Relaxed crystal structures

Y4CuTe3 (Cmmm), relaxed in r2SCAN+rVV10:
{"group": "Cmmm", "cell": {"a": 8.819, "b": 12.144, "c": 4.146}, "sites": [["Y", "4g", 0.2783, 0, 0], ["Y", "4j", 0, 0.2648, 0.5], ["Cu", "2c", 0.5, 0, 0.5], ["Te", "2d", 0, 0, 0.5], ["Te", "4e", 0.25, 0.25, 0]]}

Y4CuTe3 (R-3m), relaxed in r2SCAN+rVV10:
{"group": "R-3m", "cell": {"a": 4.192, "c": 43.489}, "sites": [["Cu", "3a", 0, 0, 0], ["Y", "6c", 0, 0, 0.123], ["Y", "6c", 0, 0, 0.3687], ["Te", "6c", 0, 0, 0.2525], ["Te", "3b", 0, 0, 0.5]]}
